Relaxed structures: amorphous SiO2/HfO2 with an oxide layer of 75% Y and 25% Ca

Each slab has the added oxide between SiO2 below and HfO2 above. Learned potentials melted, quenched and relaxed it. DFT then relaxed only its middle, for up to 12 steps.

A slab (Ca2Hf24O107Si24Y6), relaxed in r2SCAN:
163
Lattice="10.5 0 0 0 10.5 0 0 0 29" pbc="T T F"
O 6.786 10.088 5.197
O 1.712 0.873 5.325
O 9.535 0.22 5.402
O 4.285 0.281 5.39
O 4.627 8.132 5.456
O 3.583 2.873 5.749
O 4.343 5.45 5.704
O 7.779 2.079 5.756
O 2.183 6.984 5.772
Si 5.308 9.598 5.808
Si 8.001 0.454 5.935
Si 3.167 1.306 5.958
Si 0.483 0.132 6.137
O 9.868 6.897 6.081
Si 3.774 6.914 6.168
O 8.024 4.979 6.348
O 0.832 9.074 6.41
Si 4.42 4.039 6.532
Si 0.841 7.464 6.559
Si 7.532 3.424 6.68
O 5.934 3.531 6.738
Si 8.569 6.41 6.971
O 7.524 7.674 7.213
O 5.565 9.463 7.405
O 7.997 10.326 7.464
O 0.487 0.898 7.584
O 3.092 1.121 7.563
O 3.866 6.94 7.812
O 8.294 2.97 8.031
O 3.903 4.361 8.046
Si 7.041 9.083 7.966
O 1.005 6.893 8.083
Si 1.804 0.98 8.528
O 9.058 6.115 8.481
Si 3.947 5.738 8.919
Si 10.434 6.546 9.257
O 2.144 10.132 9.357
O 1.626 2.234 9.497
O 5.48 5.702 9.509
Si 7.794 3.044 9.588
O 6.801 8.932 9.563
O 6.144 3.051 9.711
O 10.253 7.901 10.084
O 2.967 5.932 10.158
O 0.468 5.395 10.306
O 8.648 1.942 10.353
Si 6.076 4.548 10.461
O 7.798 4.47 10.538
O 4.34 9.396 10.767
Si 2.817 9.964 10.823
Si 5.968 9.203 10.949
O 10.047 10.275 10.917
Si 1.843 2.25 11.106
Si 1.876 5.249 11.155
Si 9.607 1.214 11.436
O 2.399 3.726 11.402
Si 0.121 8.817 11.373
O 6.567 0.108 11.534
O 2.789 0.975 11.497
O 1.763 8.986 11.595
O 0.377 2.126 11.762
O 5.57 4.722 11.957
O 6.287 8.113 12.085
O 1.871 5.911 12.621
O 9.935 8.2 12.662
O 8.749 1.072 12.798
Si 7.184 0.67 12.903
O 6.496 2.162 13.05
Y 7.648 4.41 13.015
O 3.846 2.733 13.669
O 9.551 4.246 13.797
Ca 4.05 5.393 13.767
Y 0.024 6.45 13.8
O 7.956 6.334 13.956
Hf 6.88 7.999 14.03
Si 5.393 2.653 14.152
O 7.022 10.18 14.173
O 1.244 2.479 14.415
O 5.945 4.125 14.582
Si 2.727 2.563 14.927
O 5.237 7.277 14.859
O 0.979 8.051 15.216
O 5.499 1.674 15.392
Y 10.097 3.179 15.642
O 8.107 8.304 15.632
O 2.956 1.125 15.686
O 3.131 3.953 15.726
O 0.027 5.634 15.885
Y 1.223 10.118 15.852
O 9.691 0.684 15.964
Hf 7.972 10.257 16.326
Y 8.277 6.043 16.368
O 3.425 9.321 16.559
Hf 4.627 0.508 16.826
O 2.937 6.443 16.786
Hf 4.562 7.691 16.813
Ca 6 3.616 16.889
O 8.292 3.832 16.87
Hf 0.933 7.075 16.988
O 5.973 9.358 16.96
O 6.335 6.111 17.335
O 6.993 1.252 17.35
O 1.139 2.965 17.41
O 4.094 2.383 17.729
Hf 2.731 4.452 17.739
O 0.661 9.047 17.728
O 9.484 6.776 18.033
O 8.302 9.393 18.183
O 4.487 4.787 18.589
O 1.312 5.687 18.562
O 4.892 7.761 18.826
O 4.746 0.153 18.904
Y 8.128 2.357 19.016
Hf 6.399 9.353 19.084
O 9.986 0.876 19.26
Hf 0.802 2.404 19.265
Hf 5.915 5.963 19.296
Hf 9.95 9.336 19.305
Hf 3.929 1.816 19.582
O 9.941 3.814 19.585
O 2.429 3.575 19.708
Hf 10.11 5.873 19.655
O 2.216 0.885 19.787
O 7.046 4.226 19.756
O 7.172 0.556 19.942
O 7.209 7.581 19.888
O 0.26 7.693 20.158
O 3.511 2.358 21.48
O 8.762 2.354 21.476
O 3.511 5.857 21.479
O 8.76 5.853 21.477
O 3.511 9.355 21.479
O 8.76 9.353 21.477
O 0.982 2.354 21.675
O 6.233 2.354 21.674
O 0.983 5.856 21.674
O 6.232 5.854 21.672
O 0.983 9.356 21.674
O 6.232 9.354 21.672
Hf 2.095 0.606 21.963
Hf 7.345 0.604 21.959
Hf 2.096 4.107 21.963
Hf 7.346 4.104 21.959
Hf 2.097 7.606 21.962
Hf 7.345 7.605 21.959
Hf 4.76 2.354 23.064
Hf 10.008 2.354 23.063
Hf 4.759 5.853 23.063
Hf 10.008 5.853 23.062
Hf 4.759 9.353 23.064
Hf 10.009 9.353 23.063
O 3.462 0.607 23.437
O 8.711 0.607 23.434
O 3.462 4.111 23.439
O 8.711 4.106 23.435
O 3.462 7.607 23.438
O 8.711 7.605 23.434
O 0.653 0.604 23.487
O 5.904 0.604 23.485
O 0.652 4.104 23.485
O 5.904 4.103 23.485
O 0.653 7.605 23.486
O 5.905 7.603 23.483

A slab (Ca2Hf24O107Si24Y6), relaxed in r2SCAN:
163
Lattice="10.5 0 0 0 10.5 0 0 0 29" pbc="T T F"
O 7.659 10.104 5.246
O 9.969 1.146 5.343
O 10.209 9.089 5.255
O 5.078 9.391 5.321
O 5.818 1.536 5.36
O 4.571 6.675 5.437
O 2.568 8.235 5.456
O 1.618 2.688 5.606
Si 6.171 0 5.822
O 4.926 4.071 5.807
O 2.42 5.132 5.847
Si 9.177 10.267 5.776
Si 4.148 8.184 5.91
O 7.561 3.459 5.995
Si 1.2 8.951 5.97
O 1.77 10.483 5.982
Si 0.911 1.338 6.112
Si 6.017 2.934 6.2
Si 4.015 5.354 6.225
Si 1.333 4.062 6.441
O 10.188 4.301 6.447
Si 8.727 3.839 7.085
O 0.701 8.116 7.274
O 9.097 10.41 7.416
O 6.209 0.022 7.452
O 4.386 8.223 7.533
O 0.667 1.459 7.712
O 5.759 2.565 7.771
O 4.184 5.686 7.834
O 8.077 5.046 7.946
O 1.819 3.884 7.962
O 8.884 2.545 8.058
Si 9.695 1.157 8.302
Si 5.887 1.155 8.561
Si 4.749 7.035 8.593
O 6.361 6.863 8.803
Si 0.97 7.788 8.809
O 1.128 6.198 8.994
Si 7.278 5.615 9.284
O 4.539 0.77 9.427
Si 1.665 4.697 9.354
O 7.138 1.134 9.585
O 2.227 8.437 9.624
O 10.233 8.509 9.641
O 10.016 0.66 9.806
O 4.318 7.143 10.124
O 0.439 3.973 10.194
O 2.979 4.506 10.212
O 6.335 4.701 10.21
O 8.425 6.373 10.182
Si 9.86 9.705 10.673
Si 3.163 8.008 10.896
Si 4.388 0.377 11.008
Ca 1.237 1.624 11.045
Si 7.344 0.668 11.144
O 8.291 9.819 11.111
O 3.748 9.414 11.42
Y 4.549 5.08 11.456
O 5.861 0.249 11.632
O 3.334 1.287 11.806
Si 0.077 4.248 11.784
Si 8.546 6.42 11.775
O 0.316 9.99 11.949
O 7.848 1.897 12.01
O 9.045 4.833 12.102
O 2.929 7.025 12.11
O 10.367 2.744 12.323
O 9.548 7.487 12.395
O 1.093 5.181 12.503
O 7.053 6.616 12.521
O 4.131 4.075 13.317
Hf 8.556 3.036 13.478
Y 3.141 0.109 13.819
Y 9.646 9.097 13.874
Y 1.901 6.414 14.018
O 7.958 10.419 14
O 7.461 4.687 14.076
Si 7.117 6.306 14.133
O 5.219 0.108 14.377
O 2.462 2.135 14.535
Si 3.319 3.561 14.644
O 3.083 8.46 14.631
Si 6.725 0.566 14.831
O 9.938 2.998 14.828
O 6.998 2.232 14.855
O 8.065 7.372 14.895
O 5.759 6.173 15.031
O 1.159 10.372 15.092
O 2.308 4.698 15.152
O 0.331 7.643 15.359
Hf 6.19 4.158 15.691
Ca 5.181 8.571 15.711
Hf 0.679 1.828 15.75
O 4.458 3.256 15.783
Hf 1.903 8.708 16.294
O 6.763 10.33 16.32
O 9.471 0.956 16.407
O 8.173 4.675 16.562
Y 9.154 6.881 16.812
O 2.56 6.942 17.146
O 3.715 9.485 17.066
Hf 8.224 0.326 17.634
O 1.109 2.433 17.564
O 5.883 4.58 17.663
O 9.068 8.981 17.834
O 1.43 9.394 18.143
O 7.016 2.019 18.28
Hf 7.812 3.884 18.339
O 0.195 6.108 18.28
Hf 2.232 6.005 18.811
O 7.832 6.1 18.842
Hf 3.499 9.349 19.002
O 4.862 7.734 19.077
O 9.449 0.772 19.308
Y 4.992 2.569 19.299
O 3.932 4.905 19.258
Hf 5.609 5.903 19.295
O 4.372 0.552 19.386
Hf 0.503 2.422 19.436
O 9.414 3.824 19.499
Hf 10.467 9.521 19.48
O 1.534 4.164 19.934
Hf 9.596 5.981 19.907
O 1.489 0.676 20.018
O 6.613 4.144 20.04
O 2.088 7.661 19.956
O 9.507 7.871 20.192
O 0.397 2.437 21.595
O 5.648 2.439 21.599
O 0.402 5.94 21.598
O 5.651 5.938 21.598
O 0.4 9.442 21.598
O 5.651 9.441 21.6
O 2.926 2.439 21.797
O 8.176 2.438 21.795
O 2.929 5.937 21.796
O 8.179 5.938 21.793
O 2.928 9.439 21.796
O 8.177 9.439 21.802
Hf 1.815 0.687 22.081
Hf 7.065 0.688 22.085
Hf 1.815 4.188 22.082
Hf 7.064 4.188 22.082
Hf 1.817 7.688 22.082
Hf 7.066 7.688 22.084
Hf 4.4 2.438 23.186
Hf 9.652 2.437 23.183
Hf 4.403 5.937 23.185
Hf 9.651 5.937 23.183
Hf 4.402 9.438 23.185
Hf 9.655 9.437 23.186
O 0.45 0.689 23.555
O 3.257 0.689 23.608
O 5.699 0.69 23.557
O 8.509 0.69 23.61
O 0.447 4.188 23.553
O 3.256 4.189 23.611
O 5.698 4.187 23.555
O 8.507 4.188 23.606
O 0.449 7.689 23.554
O 3.259 7.689 23.607
O 5.699 7.686 23.556
O 8.508 7.685 23.61

A slab (Ca2Hf24O107Si24Y6), relaxed in r2SCAN:
163
Lattice="10.5 0 0 0 10.5 0 0 0 30" pbc="T T F"
O 7.376 3.233 5.495
O 6.539 0.26 5.903
Si 7.037 1.801 6.28
O 9.09 5.178 6.395
O 6.461 5.6 6.449
Si 7.638 4.477 6.536
O 8.537 1.467 6.808
O 4.227 7.091 6.909
O 10.352 9.984 6.864
O 5.668 2.308 7.02
O 6.605 8.215 6.968
O 0.634 2.072 7.088
O 10.481 7.232 7.123
Si 6.073 9.755 7.12
Si 5.798 6.813 7.278
O 4.453 9.65 7.256
Si 9.944 0.983 7.394
O 2.06 8.692 7.39
O 3.15 3.108 7.485
O 0.946 4.693 7.497
Si 10.15 5.696 7.52
Si 0.469 8.68 7.64
Si 3.575 8.362 7.726
Si 1.544 3.213 7.826
O 7.687 3.846 8.034
Si 4.573 2.698 8.146
O 6.627 10.364 8.535
O 5.784 6.479 8.885
O 9.738 0.863 8.995
O 9.519 5.755 9.014
O 4.537 1.378 9.102
O 5.279 3.87 9.06
O 0.088 8.867 9.222
O 3.736 7.984 9.316
O 1.504 2.949 9.414
Si 6.876 3.673 9.418
Si 5.978 0.838 9.667
O 6.969 2.119 9.891
Si 10.397 10.294 10.004
Si 4.802 6.949 10.076
O 1.361 0.475 10.359
O 7.497 4.658 10.473
Si 8.994 5.388 10.509
Si 1.797 2.048 10.792
O 10.162 4.291 10.792
O 4.022 5.735 10.773
Ca 3.484 9.921 10.939
O 5.644 0.227 11.085
O 5.447 7.885 11.21
O 9.582 10.079 11.344
O 3.17 1.677 11.574
O 8.732 6.291 11.773
O 0.942 2.593 12.115
O 2.073 6.795 12.062
Si 10.326 3.82 12.317
Si 3.376 5.804 12.289
Y 5.324 1.741 12.806
O 10.346 8.03 12.825
Si 5.057 8.112 12.824
O 3.96 9.252 12.929
Si 9.927 9.605 12.873
O 8.988 3.335 12.959
O 3.13 4.465 13.057
Si 0.841 6.791 13.126
O 6.004 3.69 13.212
O 0.372 5.169 13.174
O 4.485 6.617 13.236
Y 7.694 5.017 13.413
O 0.715 10.397 13.44
O 6.441 8.33 13.618
O 8.561 9.873 13.687
Hf 1.959 1.443 14.032
O 6.06 0.342 14.413
O 3.846 2.124 14.373
Si 7.11 9.596 14.399
O 1.309 6.989 14.655
Y 4.662 4.458 14.809
O 0.886 2.543 15.196
O 8.964 4.952 15.219
O 6.483 5.744 15.376
O 2.537 0.194 15.489
Y 0.609 4.966 15.57
O 8.183 1.922 15.938
Y 1.464 8.842 15.922
O 7.452 9.218 15.933
O 2.849 4.761 16.056
Y 4.522 0.988 16.224
O 5.641 2.935 16.29
O 10.421 10.387 16.526
Hf 7.98 5.792 16.657
Si 7.122 2.652 16.934
O 10.037 6.613 16.897
Hf 8.46 0.134 16.968
Hf 0.62 1.793 17.176
O 2.935 8.21 17.278
O 2.796 2.201 17.45
O 0.672 3.834 17.588
O 7.654 4.053 17.659
O 6.884 1.368 17.946
Hf 2.667 4.269 17.893
O 9.476 1.661 18.291
O 4.422 5.34 18.444
O 4.268 0.503 18.547
O 1.814 6.028 18.582
O 8.239 6.359 18.743
O 1.514 0.77 18.808
O 8.196 9.814 18.762
Hf 10.413 6.554 18.88
Hf 3.522 7.259 18.877
Si 3.035 1.472 19.07
O 5.331 8.196 19.412
O 0.039 8.363 19.55
O 3.437 3.013 19.633
Hf 8.167 1.096 19.81
O 7.359 2.914 20.139
Hf 8.062 4.709 20.083
Ca 7.597 8.214 20.12
O 2.832 8.699 20.117
Hf 4.67 9.859 20.217
Hf 4.654 4.545 20.297
Hf 1.098 9.861 20.267
O 9.855 5.53 20.575
O 6.444 0.231 20.694
O 9.942 0.5 20.744
O 2.996 0.684 20.675
O 6.409 5.625 20.685
O 3.331 5.857 20.708
O 1.211 4.446 22.36
O 4.705 4.447 22.359
O 8.208 4.452 22.354
O 1.205 9.698 22.357
O 4.714 9.699 22.355
O 8.204 9.7 22.357
O 8.208 1.728 22.541
O 4.708 6.974 22.548
O 8.207 6.975 22.55
O 1.207 1.722 22.557
O 4.71 1.723 22.55
O 1.21 6.972 22.552
Hf 2.957 0.61 22.84
Hf 6.46 0.607 22.839
Hf 9.955 0.61 22.841
Hf 2.959 5.857 22.844
Hf 6.457 5.859 22.84
Hf 9.957 5.861 22.84
Hf 1.208 3.195 23.944
Hf 4.71 3.192 23.942
Hf 8.208 3.194 23.936
Hf 1.208 8.444 23.94
Hf 4.709 8.444 23.939
Hf 8.207 8.444 23.941
O 2.957 4.485 24.318
O 6.456 4.484 24.31
O 9.956 4.487 24.311
O 2.958 9.737 24.309
O 6.457 9.736 24.315
O 9.953 9.737 24.312
O 2.959 2.045 24.367
O 6.462 2.043 24.364
O 9.953 2.046 24.367
O 2.96 7.296 24.368
O 6.456 7.293 24.367
O 9.958 7.295 24.366

A slab (Ca2Hf24O107Si24Y6), relaxed in r2SCAN:
163
Lattice="10.5 0 0 0 10.5 0 0 0 29" pbc="T T F"
O 6.931 1.698 5.133
O 6.355 4.455 5.363
O 7.755 9.486 5.357
O 8.863 3.273 5.482
O 6.727 7.056 5.632
O 9.401 7.14 5.72
Si 7.271 3.165 5.777
Si 6.895 0.259 5.935
O 5.298 10.439 5.937
O 0.881 2.665 5.97
O 4.234 6.1 6.047
Si 8.002 7.991 6.019
Si 5.842 5.8 6.178
O 1.516 6.285 6.186
O 3.029 1.208 6.555
Si 10.006 3.238 6.619
O 3.01 3.944 6.577
Si 10.464 6.344 6.726
Si 2.876 5.554 6.771
Si 2.219 2.569 6.889
Si 4.367 0.51 7.14
O 10.113 4.796 7.065
O 7.133 3.147 7.39
O 7.339 0.576 7.493
O 8.03 8.326 7.604
O 6.109 5.636 7.765
O 9.803 2.257 7.938
O 5.075 1.674 8.043
O 4.183 9.731 8.103
O 10.271 7.116 8.15
Si 6.678 1.872 8.26
O 2.779 5.827 8.371
O 1.797 2.549 8.469
Si 8.895 7.682 8.808
O 5.531 7.648 9.034
Si 0.344 2.269 9.185
Si 6.36 6.289 9.178
Si 5.07 9.139 9.354
O 7.944 6.536 9.499
O 6.351 10.035 9.726
Si 2.335 6.339 9.834
O 0.302 0.823 9.893
O 6.983 1.976 9.854
O 9.195 8.832 9.857
O 2.14 7.953 10.014
O 0.923 5.704 10.202
O 10.418 3.348 10.312
O 5.943 5.34 10.424
Si 6.749 0.659 10.813
O 4.369 9.016 10.788
O 3.473 5.986 10.941
Si 2.837 8.845 11.17
O 2.313 10.367 11.232
Si 0.303 4.641 11.256
O 8.209 0.276 11.441
Si 0.783 0.37 11.38
Si 4.653 4.957 11.437
Si 8.911 9.246 11.402
O 4.113 3.473 11.463
O 10.403 9.624 11.938
O 5.721 0.8 12.031
O 9.541 5.256 12.008
O 8.037 8.168 12.134
O 1.442 4.321 12.35
O 0.797 1.599 12.39
Y 7.551 6.059 12.354
O 2.708 8.206 12.657
Y 2.736 2.636 12.925
O 5.3 5.42 12.853
Ca 9.085 1.999 13.025
O 7.747 3.907 13.409
Si 5.426 0.718 13.669
Ca 2.002 6.062 13.675
O 4.301 10.001 13.906
O 4.68 2.107 14.026
Si 3.084 8.934 14.123
O 6.822 0.614 14.447
O 7.775 6.378 14.527
O 9.774 0.543 14.573
Y 5.72 4.054 14.646
O 1.642 9.551 14.561
O 2.911 4.102 14.713
Hf 8.927 4.708 14.892
O 0.182 6.053 15.05
O 3.411 7.637 15.005
Si 0.72 0.216 15.249
O 1.805 1.449 15.248
O 10.386 3.332 15.155
O 7.513 3.414 15.879
Hf 1.648 3.285 15.993
Y 8.186 0.693 16.141
O 5.542 5.622 16.169
Y 7.218 7.142 16.516
O 0.162 10.306 16.736
O 8.815 5.371 16.869
Y 3.71 6.572 16.887
Hf 0.232 6.407 16.984
O 7.146 9.472 17.081
O 1.867 5.1 17.161
O 1.663 7.757 17.376
O 8.762 2.233 17.822
O 9.376 7.785 17.751
Hf 7.586 3.938 17.872
O 5.448 7.606 17.878
O 1.987 2.771 18.002
O 5.764 3.252 17.977
Hf 0.8 9.284 18.396
O 4.879 0.525 18.615
Hf 6.046 9.457 18.809
O 2.42 10.234 18.825
O 0.138 5.647 19.047
O 7.296 5.787 18.985
Hf 1.878 4.544 19.174
O 3.688 5.627 19.157
O 0.124 0.541 19.47
Hf 5.565 2.07 19.516
O 7.267 0.459 19.602
Hf 1.999 1.473 19.579
Hf 9.058 6.994 19.591
Hf 8.908 1.508 19.664
Hf 5.379 6.61 19.673
O 7.49 3.087 20.008
O 7.347 8.186 20.013
O 0.102 8.299 20.043
O 4.492 8.368 20.012
O 3.712 2.83 20.062
O 0.614 3.118 20.098
O 2.146 1.777 21.703
O 5.649 1.778 21.702
O 9.144 1.771 21.7
O 2.141 7.026 21.7
O 5.647 7.028 21.697
O 9.15 7.021 21.698
O 2.147 4.302 21.891
O 5.646 4.303 21.888
O 9.146 4.297 21.894
O 9.148 9.548 21.891
O 2.147 9.552 21.892
O 5.646 9.554 21.889
Hf 0.397 3.183 22.183
Hf 3.896 3.186 22.183
Hf 7.395 3.184 22.184
Hf 0.396 8.432 22.184
Hf 3.895 8.438 22.181
Hf 7.395 8.435 22.179
Hf 2.147 0.519 23.284
Hf 5.647 0.52 23.282
Hf 9.146 0.517 23.282
Hf 2.146 5.77 23.282
Hf 5.646 5.771 23.279
Hf 9.146 5.769 23.283
O 0.394 1.809 23.654
O 3.897 1.811 23.654
O 7.397 1.811 23.658
O 0.398 4.618 23.709
O 3.897 4.621 23.709
O 7.393 4.621 23.709
O 0.394 7.059 23.659
O 3.895 7.062 23.65
O 7.396 7.062 23.65
O 0.397 9.868 23.71
O 3.897 9.87 23.71
O 7.395 9.869 23.706

A slab (Ca2Hf24O107Si24Y6), relaxed in r2SCAN:
163
Lattice="10.5 0 0 0 10.5 0 0 0 29" pbc="T T F"
O 0.493 5.216 5.132
O 2.573 7.153 5.32
O 10.473 7.84 5.575
O 10.097 2.412 5.735
Si 1.056 6.641 5.757
O 5.292 7.533 5.839
O 3.752 9.564 5.872
O 7.954 8.522 5.985
Si 0.107 3.94 6.124
O 7.368 5.939 6.199
Si 3.743 7.962 6.172
O 5.491 1.182 6.338
Si 6.806 7.455 6.455
Si 9.496 8.738 6.527
O 10.063 10.273 6.462
O 2.925 1.389 6.611
Si 4.159 0.345 6.764
Si 9.605 1.288 6.844
O 1.523 3.655 6.828
O 8.011 1.134 6.872
O 6.892 3.44 6.992
O 9.396 4.462 7.061
Si 7.82 4.749 7.225
Si 6.64 1.864 7.269
O 1.114 6.364 7.349
Si 2.595 2.684 7.501
O 3.295 7.754 7.736
O 3.906 3.559 7.821
O 6.683 7.696 8.067
O 9.544 8.254 8.088
O 10.08 1.79 8.338
O 5.128 5.672 8.289
O 4.412 10.347 8.3
Si 2.109 6.927 8.481
O 7.615 5.301 8.743
O 6.284 1.548 8.835
O 2.072 2.208 8.938
Si 4.027 4.717 8.941
Si 6.416 6.373 8.951
O 2.652 5.551 9.134
O 1.321 7.924 9.447
Si 5.31 0.426 9.472
Si 0.664 1.704 9.549
Si 10.175 7.908 9.568
O 6.253 9.775 10.12
O 9.796 6.481 10.168
O 1.043 0.406 10.402
O 4.388 4.215 10.431
O 6.504 6.793 10.538
O 9.807 9.117 10.601
O 4.348 0.914 10.67
O 10.273 2.592 10.659
O 7.94 0.979 11.065
Y 10.271 4.875 11.447
O 3.71 6.585 11.413
Si 7.032 10.187 11.47
Si 0.292 10.007 11.559
Si 9.121 1.905 11.701
Si 3.606 4.95 11.681
O 2.028 4.589 11.849
Si 6.972 7.292 12.043
O 7.639 8.82 12.097
Si 4.365 0.255 12.158
O 3.901 9.204 12.182
O 8.618 3.22 12.437
O 9.903 0.662 12.468
O 5.969 0.247 12.598
Si 4.007 7.629 12.63
O 1.131 9.22 12.608
O 7.977 6.245 12.756
O 5.615 7.394 12.961
O 3.519 1.275 13.057
O 4.325 4.595 13.091
Ca 6.752 4.389 13.416
O 0.1 5.404 13.434
O 2.998 7.278 13.845
Y 2.214 5.031 14.187
Si 3.379 1.395 14.684
Hf 9.418 6.265 14.728
O 9.757 8.183 14.677
Y 1.476 8.858 14.732
Y 8.899 10.181 14.736
O 2.307 2.578 15.077
O 0.387 0.176 15.214
O 3.124 10.336 15.163
O 7.902 5.006 15.267
O 4.811 1.696 15.403
O 0.537 5.878 15.879
O 7.213 9.342 15.981
O 8.766 1.382 16.117
O 3.26 5.379 16.054
Y 5.037 10.036 16.307
Y 0.472 2.01 16.427
Ca 4.443 3.563 16.736
O 2.012 8.073 17.097
Hf 7.723 5.005 17.309
Hf 1.974 5.97 17.311
O 8.293 6.939 17.369
O 9.431 3.565 17.514
O 6.644 3.026 17.609
O 5.37 8.156 17.726
Hf 7.882 1.528 17.847
O 1.63 3.921 17.826
O 5.817 5.248 17.769
Hf 7.378 8.637 17.843
O 3.744 0.25 18.04
O 6.328 0.238 17.966
O 0.91 0.561 18.03
Hf 2.196 9.489 18.47
O 8.773 10.013 18.523
O 4.102 3.273 18.951
O 3.158 5.969 19.05
O 8.016 4.655 19.375
Hf 9.783 3.832 19.531
Hf 5.956 3.872 19.463
Hf 4.722 7.228 19.477
Hf 5.078 0.094 19.598
Hf 10.197 0.356 19.638
O 8.907 1.954 19.553
Hf 2.379 3.905 19.65
O 3.614 8.94 19.798
O 0.775 5.188 20.014
O 6.24 8.967 20.002
O 0.89 9.269 20.005
O 6.083 1.887 20.103
O 0.988 2.307 20.086
O 5.822 5.721 20.223
O 4.785 0.31 21.742
O 10.036 0.307 21.738
O 4.786 3.814 21.744
O 10.037 3.808 21.734
O 4.785 7.31 21.745
O 10.034 7.308 21.735
O 2.065 0.307 21.942
O 7.315 0.306 21.928
O 2.067 3.805 21.938
O 7.316 3.807 21.929
O 2.066 7.308 21.94
O 7.312 7.304 21.936
Hf 0.953 2.056 22.223
Hf 6.2 2.056 22.219
Hf 0.953 5.556 22.22
Hf 6.198 5.554 22.227
Hf 0.952 9.056 22.223
Hf 6.2 9.056 22.222
Hf 3.54 0.306 23.33
Hf 8.786 0.304 23.32
Hf 3.538 3.806 23.331
Hf 8.789 3.804 23.319
Hf 3.538 7.307 23.331
Hf 8.789 7.303 23.321
O 4.836 2.06 23.696
O 7.642 2.054 23.743
O 10.084 2.059 23.694
O 4.835 5.557 23.706
O 7.643 5.552 23.749
O 10.084 5.554 23.691
O 4.837 9.059 23.7
O 7.644 9.057 23.744
O 10.085 9.053 23.694
O 2.393 2.057 23.755
O 2.392 5.557 23.751
O 2.394 9.057 23.754

A slab (Ca2Hf24O107Si24Y6), relaxed in r2SCAN:
163
Lattice="10.5 0 0 0 10.5 0 0 0 29" pbc="T T F"
O 1.396 0.926 5.257
O 4.021 1.155 5.298
O 2.792 8.955 5.303
O 6.609 2.054 5.452
O 0.823 3.657 5.562
Si 2.76 0.124 5.717
O 9.337 1.757 5.704
O 4.731 3.863 5.827
O 4.261 6.503 5.754
Si 0.438 2.083 5.947
Si 5.057 2.26 5.984
Si 2.963 7.455 6.134
O 1.676 6.366 6.151
O 9.622 5.495 6.363
Si 7.914 2.068 6.457
Si 0.707 5.04 6.5
Si 5.08 5.308 6.552
O 6.716 5.609 6.564
Si 8.201 5.135 7.133
O 8.079 3.522 7.161
O 2.84 0.066 7.336
O 0.707 1.94 7.529
O 7.493 1.018 7.648
O 5.08 1.998 7.597
O 3.342 8.028 7.611
O 5.368 9.921 7.911
O 1.086 4.467 8.013
O 4.499 5.243 8.081
Si 3.788 9.513 8.104
Si 6.01 0.874 8.327
O 8.447 5.785 8.59
Si 0.792 3.009 8.732
O 2.336 2.731 9.286
Si 4.045 5.581 9.637
O 2.532 6.156 9.721
O 3.408 9.637 9.668
O 6.28 1.158 9.863
O 10.329 2.683 9.976
O 10.441 6.265 10.034
Si 8.814 6.197 10.108
O 1.167 0.445 10.522
O 4.996 6.468 10.579
O 8.117 7.502 10.621
Si 3.06 2.86 10.71
O 3.957 4.23 10.695
Si 1.326 6.707 10.66
O 1.397 8.319 10.733
Si 2.192 9.699 10.755
O 8.461 4.908 11.097
O 3.987 1.647 11.182
Si 0.608 1.838 11.159
Si 6.685 0.87 11.38
O 8.1 0.059 11.475
Ca 6.276 8.124 11.452
O 1.791 2.803 11.755
O 5.559 10.31 11.931
O 1.456 6.083 12.165
O 2.928 9.932 12.177
O 6.64 2.195 12.299
Si 4.117 0.526 12.391
O 10.147 1.521 12.388
Si 9.191 0.224 12.706
Si 8.25 5.022 12.693
Y 4.719 5.592 12.735
O 6.848 5.704 13.12
O 10.009 9.493 13.209
O 9.428 5.992 13.32
O 4.966 7.689 13.294
O 8.392 3.605 13.475
Si 0.564 5.838 13.539
O 4.2 1.13 13.819
Si 7.379 2.368 13.781
O 8.251 0.917 13.866
O 0.94 4.442 14.207
O 0.951 6.932 14.648
O 3.774 5.997 14.655
Si 4.397 7.536 14.846
Y 0.764 9.105 15.022
O 6.573 2.333 15.124
O 1.718 0.489 15.221
Y 0.821 2.409 15.165
Ca 7.884 7.055 15.274
O 3.269 8.629 15.269
Y 3.922 0.333 15.803
O 5.681 7.45 15.866
O 9.254 8.86 15.947
Y 7.849 0.549 16.079
O 9.394 2.323 16.105
O 2.476 3.331 16.145
Y 2.085 5.521 16.09
O 5.96 10.018 16.187
O 3.412 6.661 17.531
O 7.792 7.17 17.539
O 0.707 7.075 17.635
O 4.236 1.672 17.684
O 0.627 4.431 17.724
Hf 6.04 8.54 17.667
O 0.778 1.888 17.836
O 7.629 4.341 17.829
O 0.776 9.593 17.79
O 7.537 1.819 17.852
O 4.252 4.227 17.949
O 4.05 9.398 17.883
O 7.797 9.689 17.933
Hf 9.428 3.023 18.014
Hf 9.483 8.382 18.035
Hf 2.498 2.992 18.153
Hf 5.924 3.086 18.253
Hf 2.35 8.233 18.289
O 5.778 6.889 19.067
Hf 7.613 5.794 19.226
Hf 0.709 0.487 19.342
Hf 0.586 5.7 19.345
Hf 4.095 5.737 19.289
Hf 4.201 0.383 19.372
Hf 7.644 0.512 19.455
O 9.425 1.609 19.498
O 9.386 6.883 19.471
O 2.514 1.556 19.621
O 5.861 1.677 19.701
O 2.36 4.347 19.74
O 5.943 9.613 19.704
O 5.961 4.413 19.819
O 9.433 4.362 19.76
O 2.337 6.905 19.781
O 2.41 9.592 19.848
O 9.494 9.593 19.78
O 0.665 0.255 21.467
O 4.175 0.255 21.469
O 7.664 0.255 21.47
O 0.669 5.506 21.467
O 4.173 5.503 21.468
O 7.667 5.505 21.468
O 0.669 2.975 21.656
O 4.171 2.974 21.658
O 7.673 2.975 21.66
O 0.665 8.226 21.67
O 4.168 8.225 21.667
O 7.663 8.224 21.669
Hf 2.421 4.089 21.945
Hf 5.921 4.091 21.945
Hf 9.42 4.089 21.946
Hf 2.416 9.337 21.951
Hf 5.916 9.342 21.956
Hf 9.413 9.338 21.953
Hf 0.667 1.502 23.05
Hf 4.169 1.503 23.052
Hf 7.669 1.504 23.054
Hf 0.665 6.748 23.056
Hf 4.167 6.75 23.056
Hf 7.663 6.749 23.057
O 2.417 0.203 23.423
O 5.917 0.207 23.433
O 9.414 0.203 23.426
O 2.416 5.45 23.423
O 5.918 5.452 23.427
O 9.417 5.452 23.425
O 2.418 2.645 23.47
O 5.919 2.649 23.471
O 9.421 2.647 23.476
O 2.417 7.892 23.479
O 5.914 7.896 23.485
O 9.413 7.893 23.481
